Relaxed point defects in Mg2Si5N8 (Cc)

Each is one defect in a periodic cell, named by the atoms that it adds and removes. Nearby atoms may have rearranged, and its site needn't be the most stable one. Unless it was free, the lattice is the bulk crystal's, which may come from another functional.

One interstitial N atom (Mg12N49Si30, charge +1), loosely relaxed in r2SCAN:
91
Lattice="-3.4225 0 8.9078 -7.0522 -8.0329 -0.0057 7.0522 -8.0329 0.0057" pbc="T T T"
Mg 0.078 -9.369 0.043
Mg 0.104 -4.046 0.046
Si 3.029 -10.712 0.147
Si -3.995 -8.015 0.139
Si 3.076 -5.363 0.184
Si -2.623 -10.682 0.69
Si -2.522 -5.296 0.686
Si 4.449 -8.044 0.768
Mg 0.16 -12.073 0.914
N -3.75 -11.939 1.038
N 3.236 -9.241 1.008
N -3.572 -6.622 1.054
N -3.505 -9.299 1.156
Mg 0.327 -6.707 1.212
N 3.669 -6.596 1.215
N -3.396 -3.907 1.164
Mg 0.348 -1.321 1.2
N -1.12 -10.552 1.48
N -1.053 -5.194 1.516
N 5.848 -8.113 1.74
N 1.176 -13.583 1.867
N -0.051 -13.782 2.066
N 0.632 -8.587 2.091
N 0.652 -3.192 2.09
Si 2.245 -9.081 2.42
Si 2.257 -3.704 2.404
Si -4.465 -6.412 2.466
Si -0.686 -9.505 2.813
Si -0.659 -4.115 2.826
Si -3.484 -9.078 2.857
Si 3.492 -6.39 2.911
Si -3.434 -3.657 2.863
Si -0.936 -15.011 2.977
N -4.813 -7.959 3.138
N 2.176 -5.312 3.125
N 2.271 -10.662 3.166
N -3.912 -10.67 3.471
N -1.994 -8.512 3.502
N 3.108 -8.009 3.514
N -3.769 -5.293 3.546
N -1.948 -3.12 3.513
N -2.121 -13.947 3.689
N -0.306 -10.477 4.206
N -0.343 -5.112 4.221
N -7.365 -7.768 4.336
Mg -1.747 -11.978 4.441
Mg -1.694 -1.299 4.448
Mg -1.728 -6.617 4.479
Si 1.321 -10.754 4.596
Si -5.716 -8.044 4.62
Si 1.275 -5.392 4.595
Si -4.332 -10.752 5.153
Si 2.695 -8.075 5.192
Si -4.272 -5.38 5.228
N -5.518 -9.531 5.44
N -5.508 -4.194 5.438
N 1.507 -6.859 5.472
N -5.164 -12.181 5.585
N 1.95 -9.536 5.645
Mg -1.445 -9.32 5.575
N -5.051 -6.846 5.628
Mg -1.435 -3.955 5.592
Mg -1.458 -14.645 5.67
N -2.84 -10.798 5.959
N -2.808 -5.419 6.08
N 4.113 -8.001 6.173
N -1.084 -12.808 6.519
N -1.117 -2.075 6.486
N -1.099 -7.499 6.556
Si -6.522 -9.697 6.838
Si 0.548 -12.385 6.856
Si 0.518 -7.041 6.881
Si -2.389 -11.88 7.232
Si -5.222 -12.384 7.282
Si -5.162 -7.05 7.337
Si -2.38 -6.554 7.338
Si -2.378 -1.201 7.32
Si 1.895 -9.749 7.353
N 0.57 -10.806 7.624
N -6.488 -8.125 7.603
N 0.568 -5.467 7.634
N -3.691 -12.897 7.865
N -5.7 -10.811 7.898
N -5.638 -5.443 7.902
Mg -3.577 -14.95 8.047
N 1.484 -8.094 7.968
N -3.672 -7.543 8.015
N -3.648 -2.195 8.007
N -2.014 -10.928 8.625
N -9.066 -8.197 8.679
N -1.971 -5.615 8.73

One interstitial N atom (Mg12N49Si30, charge +3), loosely relaxed in r2SCAN:
91
Lattice="-3.4225 0 8.9078 -7.0522 -8.0329 -0.0057 7.0522 -8.0329 0.0057" pbc="T T T"
Mg 0.125 -14.789 0.043
N 1.511 -10.639 0.023
Mg 0.045 -4.069 0.026
Si -3.995 -8.036 0.174
Si 3.009 -5.353 0.164
Si 3.29 -10.675 0.291
N 0.622 -9.821 0.52
Si 4.535 -7.948 0.723
Si -2.656 -10.735 0.762
Si -2.585 -5.379 0.755
Mg 0.2 -6.815 0.947
N -3.849 -11.921 1.02
N -3.765 -6.591 1.057
N -3.38 -9.271 1.197
N 3.525 -9.276 1.155
N 3.598 -6.601 1.176
N -3.438 -3.968 1.22
Mg 0.295 -1.395 1.152
Mg 0.15 -12.222 1.276
N 6.012 -7.889 1.514
N -1.087 -5.284 1.568
N 0.791 -9.049 1.686
N -1.322 -10.932 1.835
N 0.66 -13.965 2.143
N 0.636 -3.215 2.117
Si 2.242 -3.695 2.445
Si 2.468 -9.163 2.467
Si -4.769 -6.399 2.451
Si -0.655 -14.902 2.845
Si -0.745 -9.639 2.822
Si -3.427 -9.019 2.888
Si 3.539 -6.371 2.869
Si -0.646 -4.161 2.862
Si -3.433 -3.748 2.941
N 2.315 -10.687 3.225
N -4.751 -7.985 3.212
N 2.28 -5.26 3.204
N -1.873 -8.486 3.442
N -1.985 -13.925 3.49
N -3.82 -10.671 3.545
N 3 -7.94 3.499
N -3.906 -5.32 3.513
N -1.95 -3.17 3.535
Mg -1.834 -11.903 3.697
N -0.28 -10.477 4.229
N -7.357 -7.833 4.229
N -0.257 -5.076 4.282
Mg -1.676 -6.602 4.458
Mg -1.661 -1.31 4.517
Si 1.338 -10.754 4.646
Si -5.733 -8.066 4.624
Si 1.361 -5.368 4.654
Si -4.286 -10.736 5.219
Si 2.71 -8.064 5.218
Si -4.337 -5.384 5.191
Mg -1.477 -14.601 5.546
N -5.469 -9.519 5.542
N 1.555 -6.831 5.507
N -5.531 -4.168 5.509
Mg -1.296 -9.33 5.65
N -5.201 -6.788 5.616
Mg -1.451 -3.968 5.601
N -4.987 -12.209 5.693
N 1.887 -9.494 5.652
N 4.22 -8.127 6.001
N -2.837 -5.432 5.98
N -2.921 -10.547 6.299
N -1.087 -7.456 6.521
N -1.117 -2.138 6.534
N -1.135 -12.8 6.681
Si 0.51 -12.366 6.904
Si -6.579 -9.706 6.873
Si 0.539 -7.009 6.883
Si -2.394 -6.521 7.238
Si -2.421 -11.894 7.266
Si 1.871 -9.693 7.349
Si -5.258 -6.961 7.303
Si -2.409 -1.198 7.297
Si -5.172 -12.388 7.392
N 0.519 -10.766 7.65
N -6.474 -8.138 7.641
Mg -3.977 -9.42 7.7
N 0.577 -5.428 7.657
N 1.402 -8.102 7.941
N -3.73 -7.464 7.885
N -5.633 -10.762 7.975
N -5.68 -5.409 7.961
N -3.698 -2.197 7.999
N -3.635 -12.777 8.135
N -9.033 -8.302 8.686
N -2.024 -5.61 8.66

One interstitial N atom (Mg12N49Si30, charge -1), loosely relaxed in r2SCAN:
91
Lattice="-3.4225 0 8.9078 -7.0522 -8.0329 -0.0057 7.0522 -8.0329 0.0057" pbc="T T T"
Mg 0.06 -9.414 0.028
Mg 0.034 -14.803 0.053
Si -4.097 -8.043 0.147
Si 3.069 -10.729 0.204
Si 3.028 -5.332 0.177
Si -2.624 -10.668 0.724
Si 4.451 -8.002 0.745
Si -2.731 -5.455 0.724
N -4.073 -6.524 0.919
N -3.812 -11.89 1.049
N 3.299 -9.256 1.058
Mg 0.226 -1.473 1.102
Mg 0.267 -12.096 1.181
N -3.44 -9.233 1.191
Mg 0.316 -6.674 1.182
N 3.638 -6.569 1.203
N -3.386 -3.947 1.214
N -1.124 -10.595 1.529
N -0.677 -4.776 1.453
N 5.938 -7.936 1.577
N -1.533 -6.056 1.72
N 0.646 -8.599 2.076
N 0.567 -13.912 2.174
Si 2.262 -9.065 2.431
Si -4.865 -6.371 2.438
Si -4.765 -11.657 2.49
N 0.767 -2.873 2.475
Si -0.677 -9.501 2.818
Si -0.715 -14.868 2.88
Si -3.467 -9.037 2.897
Si 3.546 -6.348 2.9
Si -0.533 -3.901 2.908
Si -3.446 -3.689 2.905
N 2.261 -10.66 3.18
N -4.782 -7.954 3.191
N 2.242 -5.253 3.178
N -1.965 -8.516 3.517
N 3.099 -7.956 3.497
N -3.896 -5.321 3.524
N -2.012 -13.872 3.569
N -3.767 -10.661 3.555
N -1.983 -3.109 3.576
Mg -1.774 -6.467 3.713
N -0.325 -10.472 4.215
N -0.313 -5.041 4.242
N -7.366 -7.782 4.268
Mg -1.788 -11.929 4.438
Mg -1.695 -1.27 4.496
Si 1.295 -10.747 4.608
Si -5.735 -8.067 4.62
Si 1.305 -5.359 4.628
Si -4.288 -10.732 5.228
Si 2.702 -8.067 5.185
Si -4.335 -5.392 5.222
N -5.498 -9.527 5.488
Mg -1.47 -9.22 5.535
N 1.534 -6.832 5.486
N -5.544 -4.177 5.472
Mg -1.473 -14.661 5.61
N 1.874 -9.497 5.63
N -5.132 -6.836 5.647
Mg -1.459 -3.998 5.625
N -5.083 -12.186 5.652
N 4.199 -8.15 5.999
N -2.819 -10.758 6.089
N -2.952 -5.303 6.209
N -1.097 -2.135 6.527
N -1.113 -12.84 6.562
N -1.081 -7.501 6.588
Si 0.514 -12.396 6.882
Si -6.524 -9.715 6.872
Si 0.526 -7.025 6.887
Si -2.385 -11.899 7.338
Si 1.834 -9.723 7.332
Si -5.186 -7.075 7.35
Si -2.372 -6.596 7.28
Si -2.424 -1.243 7.263
Si -5.177 -12.402 7.355
N 0.548 -10.823 7.649
N -6.532 -8.129 7.633
N 0.567 -5.442 7.649
N -5.666 -10.801 7.942
N -3.671 -7.595 7.942
N -3.711 -2.251 7.921
N -3.676 -12.909 8.026
N 1.417 -8.118 7.956
N -5.649 -5.45 7.954
Mg -3.585 -4.308 8.358
N -9.126 -8.352 8.663
N -1.98 -5.654 8.671
N -1.988 -10.98 8.755

One interstitial N atom (Mg12N49Si30, charge -3), loosely relaxed in r2SCAN:
91
Lattice="-3.4225 0 8.9078 -7.0522 -8.0329 -0.0057 7.0522 -8.0329 0.0057" pbc="T T T"
Si 3.26 -10.588 0.15
Mg 0.2 -9.388 0.116
Si -4.096 -8.043 0.124
Si 3.077 -5.372 0.174
N 5.064 -10.024 0.39
Si -2.592 -10.669 0.709
Si 4.521 -8.262 0.72
Si -2.684 -5.314 0.713
N 2.91 -9.036 0.906
N -3.772 -11.907 1.006
N -3.838 -6.576 0.988
Mg -0.045 -1.522 1.017
Mg 0.375 -12.076 1.128
N 3.748 -6.59 1.149
N -3.456 -9.259 1.15
Mg 0.261 -6.703 1.19
N -3.609 -3.961 1.185
N -1.104 -10.599 1.546
N -1.176 -5.242 1.516
N 5.956 -7.878 1.649
N 0.634 -13.867 2.132
N 0.604 -3.252 2.06
N 0.523 -8.523 2.188
Si 2.162 -8.984 2.412
Si -4.808 -6.337 2.408
Si 2.241 -3.677 2.381
Si 3.602 -6.36 2.83
Si -0.718 -4.148 2.8
Si -0.655 -14.805 2.855
Si -0.744 -9.498 2.883
Si -3.5 -9.008 2.853
Si -3.527 -3.664 2.861
N 2.266 -5.27 3.127
N 2.239 -10.582 3.171
N -4.789 -7.916 3.165
N -3.941 -10.622 3.456
N -2.017 -8.479 3.475
N 3.096 -7.943 3.464
N -3.919 -5.271 3.487
N -2.007 -3.15 3.502
N -1.983 -13.849 3.554
N -0.323 -10.481 4.245
N -0.31 -5.115 4.199
N -7.321 -7.733 4.262
Mg -1.696 -1.22 4.338
Mg -1.721 -11.98 4.466
Mg -1.628 -6.733 4.548
Si 1.324 -10.695 4.635
Si -5.699 -8.021 4.613
Si 1.331 -5.352 4.573
Si -4.271 -10.721 5.16
Si 2.705 -8.081 5.17
Si -4.292 -5.384 5.176
N 1.564 -6.797 5.448
N -5.503 -4.178 5.431
N -5.415 -9.47 5.48
Mg -1.474 -14.685 5.567
N -5.131 -12.139 5.596
Mg -1.46 -3.935 5.574
N 1.836 -9.449 5.669
N -5.101 -6.804 5.656
N 4.239 -8.154 5.914
N -2.794 -10.836 5.989
Mg -1.083 -9.56 6.017
N -2.795 -5.487 6.004
N -0.988 -2.086 6.41
N -1.126 -12.905 6.504
N -1.038 -7.503 6.579
Si 0.485 -12.377 6.8
Si -6.457 -9.674 6.839
Si 0.603 -6.989 6.879
Si -2.359 -1.269 7.15
Si -5.194 -12.365 7.306
Si -2.379 -11.929 7.307
N 0.344 -10.743 7.339
Si -2.359 -6.571 7.319
Si -5.187 -7.015 7.354
Si 1.884 -9.778 7.522
N -6.506 -8.099 7.62
N 0.52 -5.383 7.579
N -3.529 -2.416 7.579
N -5.634 -10.772 7.922
N 1.556 -7.978 7.909
N -5.667 -5.384 7.925
N -3.703 -12.916 7.963
N -3.68 -7.539 8.012
N -9.138 -8.346 8.604
N -1.94 -10.959 8.655
N -1.999 -5.611 8.719
Mg -3.608 -14.886 8.818
Mg -3.521 -4.096 8.816

One interstitial N atom (Mg12N49Si30, charge +2, atomic moments summing to 0.7 μB), loosely relaxed in r2SCAN:
91
Lattice="-3.4225 0 8.9078 -7.0522 -8.0329 -0.0057 7.0522 -8.0329 0.0057" pbc="T T T"
Mg 0.058 -9.364 0.032
Mg 0.106 -4.054 0.043
Si 3.021 -10.701 0.134
Si -4.003 -8.015 0.133
Si 3.069 -5.355 0.174
Si -2.631 -10.683 0.69
Si -2.525 -5.285 0.673
Si 4.446 -8.037 0.759
Mg 0.155 -12.03 0.892
N -3.77 -11.929 1.027
N 3.236 -9.235 1.004
N -3.572 -6.615 1.046
N -3.489 -9.285 1.155
Mg 0.301 -6.717 1.197
N 3.692 -6.577 1.209
N -3.433 -3.914 1.163
Mg 0.33 -1.335 1.174
N -1.135 -10.575 1.499
N -1.067 -5.19 1.513
N 5.834 -8.133 1.76
N 1.173 -13.61 1.935
N -0.005 -13.809 2.088
N 0.622 -8.592 2.076
N 0.642 -3.19 2.087
Si 2.235 -9.072 2.416
Si 2.247 -3.697 2.403
Si -4.386 -6.439 2.495
Si -0.682 -9.51 2.819
Si -0.659 -4.119 2.826
Si -3.47 -9.085 2.86
Si 3.48 -6.38 2.907
Si -3.439 -3.643 2.865
Si -0.987 -15.052 3.005
N -4.794 -7.96 3.148
N 2.179 -5.3 3.127
N 2.266 -10.654 3.161
N -3.917 -10.667 3.469
N -1.986 -8.515 3.507
N 3.094 -7.995 3.504
N -1.949 -3.123 3.506
N -3.784 -5.271 3.554
N -2.124 -13.947 3.687
N -0.307 -10.483 4.208
N -0.34 -5.114 4.219
N -7.352 -7.766 4.34
Mg -1.75 -11.976 4.451
Mg -1.685 -6.641 4.511
Mg -1.673 -1.322 4.466
Si 1.321 -10.75 4.597
Si -5.702 -8.041 4.628
Si 1.279 -5.386 4.595
Si -4.336 -10.751 5.152
Si 2.693 -8.076 5.184
Si -4.272 -5.374 5.244
N -5.514 -9.526 5.441
N -5.505 -4.187 5.442
N 1.516 -6.851 5.477
N -5.165 -12.177 5.588
N 1.949 -9.534 5.642
Mg -1.436 -9.33 5.583
N -5.055 -6.837 5.631
Mg -1.418 -3.968 5.612
Mg -1.435 -14.65 5.685
N -2.842 -10.802 5.956
N -2.799 -5.429 6.075
N 4.12 -8.001 6.159
N -1.084 -12.808 6.519
N -1.111 -2.079 6.489
N -1.094 -7.507 6.558
Si -6.518 -9.695 6.839
Si 0.547 -12.378 6.855
Si 0.521 -7.04 6.88
Si -2.388 -11.881 7.227
Si -5.225 -12.379 7.283
Si 1.901 -9.745 7.348
Si -5.17 -7.047 7.337
Si -2.379 -6.567 7.337
Si -2.38 -1.208 7.313
N 0.573 -10.797 7.625
N -6.501 -8.119 7.595
N 0.559 -5.46 7.624
N -3.691 -12.896 7.877
N -5.691 -10.803 7.902
N -5.641 -5.438 7.896
Mg -3.575 -14.953 7.956
N 1.495 -8.088 7.971
N -3.682 -7.542 8.012
N -3.647 -2.201 8.007
N -2.022 -10.919 8.621
N -9.074 -8.194 8.674
N -1.975 -5.628 8.73

One interstitial N atom (Mg12N49Si30, charge -2, atomic moments summing to 0.7 μB), loosely relaxed in r2SCAN:
91
Lattice="-3.4225 0 8.9078 -7.0522 -8.0329 -0.0057 7.0522 -8.0329 0.0057" pbc="T T T"
Mg 0.007 -9.409 0.045
Mg -0.13 -3.932 0.029
Si 3.005 -10.701 0.116
Si -4.083 -8.038 0.125
Si 3.054 -5.401 0.18
N -1.534 -2.027 0.36
Si -2.622 -10.686 0.708
Si 4.621 -8.257 0.712
Si -2.654 -5.321 0.709
N -3.75 -11.95 1.032
N 3.168 -9.225 0.972
N -3.827 -6.573 0.997
Mg 0.269 -12.107 1.131
N -3.491 -9.281 1.15
N 3.682 -6.666 1.143
Mg 0.262 -6.695 1.161
N -3.541 -3.933 1.154
Mg 0.197 -1.365 1.285
N -1.134 -10.594 1.539
N -1.162 -5.225 1.534
N 6.006 -7.791 1.619
N 0.598 -8.566 2.084
N 0.652 -3.234 2.134
N 0.657 -13.824 2.181
Si 2.229 -9.029 2.392
Si -4.796 -6.333 2.418
Si 2.277 -3.705 2.415
Si -0.71 -9.478 2.84
Si -3.477 -9.009 2.85
Si 3.59 -6.39 2.825
Si -0.699 -4.137 2.826
Si -0.648 -14.753 2.864
Si -3.503 -3.661 2.854
N -4.802 -7.938 3.15
N 2.266 -5.298 3.142
N 2.241 -10.611 3.168
N -1.981 -8.444 3.421
N -1.999 -13.824 3.531
N -3.877 -10.642 3.476
N 3.116 -7.977 3.475
N -3.897 -5.268 3.485
N -1.994 -3.127 3.495
N -0.333 -10.462 4.22
N -0.319 -5.106 4.223
N -7.343 -7.725 4.25
Mg -1.81 -11.902 4.358
Mg -1.719 -1.213 4.38
Mg -1.659 -6.703 4.538
Si 1.308 -10.709 4.616
Si -5.717 -8.019 4.606
Si 1.319 -5.362 4.583
Si -4.284 -10.717 5.171
Si 2.686 -8.087 5.176
Si -4.304 -5.373 5.176
N -5.53 -4.173 5.441
Mg -1.501 -14.638 5.539
N -5.437 -9.475 5.466
N 1.541 -6.812 5.454
N -5.13 -12.147 5.599
N -5.113 -6.802 5.638
Mg -1.484 -3.926 5.589
N 1.801 -9.458 5.661
N 4.214 -8.111 5.944
N -2.808 -10.813 6.006
Mg -1.095 -9.533 5.984
N -2.809 -5.481 5.995
N -1.002 -2.068 6.406
N -1.143 -12.887 6.536
N -1.068 -7.501 6.593
Si 0.474 -12.382 6.818
Si -6.469 -9.671 6.834
Si 0.573 -7.008 6.881
Si -2.359 -1.243 7.153
Si -5.218 -12.381 7.304
Si -2.427 -11.946 7.282
Si -5.2 -7.007 7.339
Si -2.387 -6.544 7.322
N 0.341 -10.744 7.44
Si 1.891 -9.794 7.484
N -3.53 -2.441 7.461
N -6.506 -8.103 7.621
N 0.518 -5.41 7.596
N -5.644 -10.775 7.92
N 1.526 -8.032 7.898
N -5.684 -5.396 7.92
N -3.727 -12.936 7.957
N -3.702 -7.53 8.004
N -9.131 -8.358 8.62
Mg -3.596 -14.91 8.728
N -2.07 -10.96 8.667
N -2.024 -5.574 8.714

One interstitial Mg atom (Mg13N48Si30, charge +2), loosely relaxed in r2SCAN:
91
Lattice="-3.4225 0 8.9078 -7.0522 -8.0329 -0.0057 7.0522 -8.0329 0.0057" pbc="T T T"
Si -4.066 -7.983 0.136
Si 2.965 -10.627 0.153
Si 2.987 -5.298 0.167
Si -2.643 -10.634 0.717
Si -2.64 -5.254 0.679
Si 4.415 -7.97 0.752
N -3.831 -11.851 1.004
N 3.15 -9.14 0.99
Mg 0.235 -6.799 1.04
N -3.831 -6.487 0.992
Mg 0.207 -12.099 1.125
N -3.378 -3.789 1.145
Mg 0.197 -1.505 1.083
N -3.449 -9.205 1.162
N 3.662 -6.501 1.18
N -1.12 -10.569 1.506
N 5.896 -7.982 1.582
N -1.245 -5.389 1.654
N 0.565 -13.932 2.037
N 0.628 -3.187 2.232
N 0.606 -8.4 2.424
Si -4.88 -6.322 2.37
Si 2.257 -3.636 2.437
Si 2.239 -8.96 2.455
Si -0.703 -14.872 2.825
Si -0.718 -9.497 2.784
Si -0.655 -4.164 2.794
Si -3.477 -8.978 2.861
Si 3.603 -6.296 2.883
Si -3.473 -3.603 2.859
N 2.253 -10.572 3.159
N -4.768 -7.88 3.162
N 2.313 -5.208 3.201
Mg -2.163 -6.34 3.264
N -1.947 -8.368 3.366
N -1.951 -13.83 3.527
N -3.855 -10.592 3.507
N 3.167 -7.903 3.488
N -3.952 -5.235 3.457
N -1.954 -3.202 3.545
N -7.352 -7.776 4.215
N -0.332 -5.302 4.15
N -0.38 -10.39 4.262
Mg -1.808 -11.913 4.372
Mg -0.15 -7.556 4.39
Mg -1.652 -1.291 4.436
Si 1.279 -10.674 4.576
Si -5.728 -8 4.588
Si 1.331 -5.308 4.593
Si -4.339 -10.675 5.184
Si 2.776 -8.022 5.171
Si -4.343 -5.319 5.177
N -5.489 -9.439 5.483
N 1.543 -6.797 5.465
N -5.523 -4.082 5.459
Mg -1.419 -14.652 5.561
N -5.226 -12.087 5.615
N 1.812 -9.384 5.593
N -5.164 -6.742 5.602
Mg -1.377 -4.037 5.558
N 4.237 -8.117 5.999
N -2.917 -10.759 6.132
Mg -1.211 -9.585 6.113
N -2.94 -5.28 6.166
N -1.117 -12.816 6.519
N -1.02 -7.514 6.504
N -1.094 -2.133 6.515
Si 0.494 -12.324 6.834
Si -6.542 -9.651 6.841
Si 0.569 -6.96 6.93
Si -2.368 -6.599 7.216
Si -5.233 -12.348 7.319
Si -2.435 -11.98 7.306
Si 1.821 -9.646 7.299
Si -5.208 -7.001 7.29
Si -2.4 -1.203 7.262
N 0.42 -10.678 7.537
N -6.543 -8.055 7.597
N 0.492 -5.37 7.609
N -5.624 -10.716 7.929
N -3.698 -7.589 7.889
N -5.602 -5.334 7.913
N -3.736 -2.205 7.877
N -3.75 -12.935 7.96
N 1.444 -8.048 7.966
Mg -3.487 -4.254 8.025
Mg -3.673 -9.648 8.343
N -2.063 -10.979 8.683
N -9.111 -8.304 8.68
N -2.035 -5.655 8.659
Mg -3.496 -14.846 8.896

One interstitial Si atom (Mg12N48Si31, charge +4), loosely relaxed in r2SCAN:
91
Lattice="-3.4225 0 8.9078 -7.0522 -8.0329 -0.0057 7.0522 -8.0329 0.0057" pbc="T T T"
Si -4.072 -7.991 0.116
Si 2.992 -10.643 0.154
Si 2.978 -5.306 0.19
Si -2.647 -10.635 0.72
Si -2.694 -5.298 0.653
Si 4.447 -7.96 0.779
N -3.82 -11.858 1.023
N 3.215 -9.174 1.016
Mg 0.294 -6.852 1.03
N -3.865 -6.502 0.965
Mg 0.232 -12.087 1.134
Mg 0.215 -1.458 1.112
N -3.431 -9.192 1.163
N 3.635 -6.52 1.195
N -3.352 -3.817 1.155
N -1.13 -10.549 1.535
N 5.944 -7.9 1.585
N -1.348 -5.505 1.777
N 0.629 -13.831 2.172
N 0.626 -3.208 2.216
N 0.656 -8.399 2.423
Si -4.85 -6.36 2.375
Si 2.265 -3.648 2.442
Si 2.287 -8.986 2.463
Si -0.677 -9.441 2.73
Si -3.527 -8.943 2.841
Si -0.672 -4.097 2.795
Si -0.683 -14.802 2.856
Si 3.593 -6.299 2.895
Si -3.415 -3.601 2.862
N -4.832 -7.909 3.146
N 2.261 -10.627 3.163
Si -1.888 -6.313 3.24
N 2.259 -5.228 3.204
N -1.966 -8.096 3.279
N -1.974 -13.779 3.526
N -3.841 -10.569 3.506
N 3.186 -7.917 3.509
N -3.641 -5.401 3.481
N -1.921 -3.15 3.547
N -0.483 -5.407 4.11
N -7.368 -7.723 4.249
Mg -1.845 -11.834 4.319
N -0.402 -10.23 4.295
Mg -1.643 -1.246 4.479
Si 1.279 -10.678 4.582
Si -5.751 -7.992 4.604
Mg -0.064 -7.914 4.588
Si 1.266 -5.377 4.58
Si -4.392 -10.694 5.175
Si 2.787 -8.02 5.188
Si -4.259 -5.362 5.207
N -5.504 -4.127 5.406
N -5.516 -9.446 5.475
N 1.505 -6.822 5.476
Mg -1.452 -14.607 5.559
N -5.365 -12.094 5.578
N 1.809 -9.383 5.595
N -5.093 -6.772 5.613
Mg -1.334 -4.022 5.645
N 4.226 -8.086 6.038
N -2.97 -10.822 6.117
N -2.891 -5.274 6.213
Mg -1.244 -9.676 6.334
N -1.094 -12.812 6.538
N -1.104 -2.122 6.526
N -1.018 -7.573 6.57
Si 0.525 -12.347 6.825
Si -6.55 -9.648 6.845
Si 0.561 -6.97 6.975
Si -5.265 -12.352 7.307
Si -2.443 -12.016 7.299
Si 1.838 -9.646 7.312
Si -5.179 -7.024 7.303
Si -2.355 -6.616 7.254
Si -2.402 -1.197 7.276
N 0.453 -10.698 7.539
N -6.531 -8.055 7.596
N 0.459 -5.372 7.614
N -3.773 -12.944 7.947
N -5.632 -10.722 7.933
N -3.68 -7.609 7.923
N -5.557 -5.343 7.93
N -3.728 -2.201 7.887
N 1.473 -8.045 7.986
Mg -3.426 -4.22 7.99
Mg -3.693 -9.668 8.297
N -2.044 -10.96 8.647
N -9.111 -8.308 8.689
N -2.05 -5.648 8.696
Mg -3.54 -14.88 8.796

One interstitial Si atom (Mg12N48Si31, charge +3, atomic moments summing to 0.6 μB), loosely relaxed in r2SCAN:
91
Lattice="-3.4225 0 8.9078 -7.0522 -8.0329 -0.0057 7.0522 -8.0329 0.0057" pbc="T T T"
Mg -0.074 -14.847 0.001
Si -4.087 -7.983 0.119
Si 2.991 -10.639 0.165
Si 2.981 -5.303 0.178
Si -2.654 -10.637 0.709
Si -2.689 -5.305 0.709
Si 4.431 -7.967 0.768
N -3.832 -11.854 1.009
N 3.183 -9.155 1.002
Mg 0.266 -6.839 1.038
N -3.894 -6.49 0.967
Mg 0.208 -12.111 1.109
N -3.464 -9.206 1.146
Mg 0.184 -1.504 1.071
N 3.664 -6.503 1.187
N -3.325 -3.794 1.159
N -1.12 -10.57 1.493
N 5.906 -7.978 1.603
N -1.371 -5.553 1.858
N 0.562 -13.915 2.055
N 0.602 -3.234 2.185
N 0.645 -8.403 2.406
Si -4.887 -6.323 2.378
Si 2.25 -3.644 2.431
Si 2.274 -8.966 2.457
Si -0.682 -9.477 2.717
Si -0.699 -14.857 2.843
Si -3.517 -8.956 2.828
Si -0.672 -4.138 2.841
Si 3.612 -6.289 2.89
Si -3.465 -3.602 2.873
N 2.255 -10.577 3.166
N -1.925 -8.253 3.207
N -4.786 -7.875 3.168
N 2.306 -5.21 3.204
Si -1.895 -6.425 3.358
N -3.943 -5.232 3.446
N -1.95 -13.806 3.537
N -3.859 -10.569 3.497
N 3.175 -7.897 3.496
N -1.952 -3.188 3.571
N -7.349 -7.758 4.235
N -0.343 -5.316 4.153
N -0.392 -10.271 4.277
Mg -1.817 -11.864 4.35
Mg -0.018 -7.881 4.545
Mg -1.64 -1.273 4.457
Si 1.278 -10.668 4.584
Si -5.727 -7.988 4.607
Si 1.337 -5.337 4.599
Si -4.348 -10.68 5.183
Si 2.8 -8.012 5.18
Si -4.309 -5.328 5.181
N -5.484 -9.437 5.487
N 1.549 -6.8 5.486
N -5.516 -4.083 5.459
Mg -1.411 -14.635 5.57
N -5.26 -12.086 5.606
N 1.788 -9.355 5.59
N -5.145 -6.737 5.623
Mg -1.369 -4.04 5.601
N 4.252 -8.116 6
N -2.913 -10.811 6.108
N -2.935 -5.262 6.205
Mg -1.22 -9.647 6.296
N -1.005 -7.55 6.545
N -1.09 -2.134 6.525
N -1.084 -12.831 6.56
Si -6.539 -9.647 6.843
Si 0.526 -12.334 6.861
Si 0.575 -6.953 6.962
Si -2.361 -6.605 7.225
Si -5.239 -12.345 7.318
Si -2.425 -12.009 7.307
Si 1.83 -9.634 7.304
Si -5.189 -7.009 7.309
Si -2.398 -1.203 7.26
N 0.441 -10.678 7.549
N -6.54 -8.049 7.598
N 0.478 -5.36 7.612
N -5.623 -10.715 7.929
N -3.683 -7.606 7.905
N -3.734 -2.201 7.865
N -3.755 -12.936 7.964
N 1.463 -8.041 7.983
N -5.551 -5.335 7.972
Mg -3.442 -4.225 7.982
Mg -3.684 -9.66 8.36
N -2.042 -10.972 8.667
N -9.125 -8.31 8.676
N -2.048 -5.655 8.683
